Relaxed structures: Fm-3m Au(100) on P-6m2 InSe(0001)

5 cells of Au(100) on 3 of InSe(0001), with [001] along [11-20]; the film is strained by +1.8% and −2.1% in the plane and +0.3% along its normal. The learned potential PET-MAD placed the film on the substrate, for up to three pairs of terminations. DFT then relaxed up to 6 Å on each side of the interface, with the rest of the substrate held and the rest of the film rigid, and the same atoms of each slab alone.

The strained slab of Fm-3m Au(100) alone (Au30), relaxed in r2SCAN+rVV10:
30
Lattice="4.026 0 0 -2.013 10.4598 0 0 0 24" pbc="T T F"
Au 3.443 1.206 6.909
Au 1.43 3.298 6.909
Au -0.583 5.39 6.909
Au 1.43 7.482 6.909
Au -0.583 9.574 6.909
Au 1.43 1.206 8.937
Au -0.583 3.298 8.937
Au 1.43 5.39 8.937
Au -0.583 7.482 8.937
Au 1.43 9.574 8.937
Au 3.443 1.207 10.968
Au 1.43 3.299 10.968
Au -0.583 5.391 10.968
Au 1.43 7.483 10.968
Au -0.583 9.575 10.968
Au 1.431 1.207 13.034
Au -0.583 3.299 13.034
Au 1.431 5.391 13.034
Au -0.583 7.483 13.034
Au 1.431 9.575 13.034
Au 3.44 1.199 15.11
Au 1.427 3.292 15.11
Au -0.586 5.383 15.11
Au 1.427 7.475 15.11
Au -0.586 9.567 15.11
Au 1.428 1.2 17.156
Au -0.585 3.292 17.156
Au 1.428 5.384 17.156
Au -0.585 7.476 17.156
Au 1.428 9.568 17.156
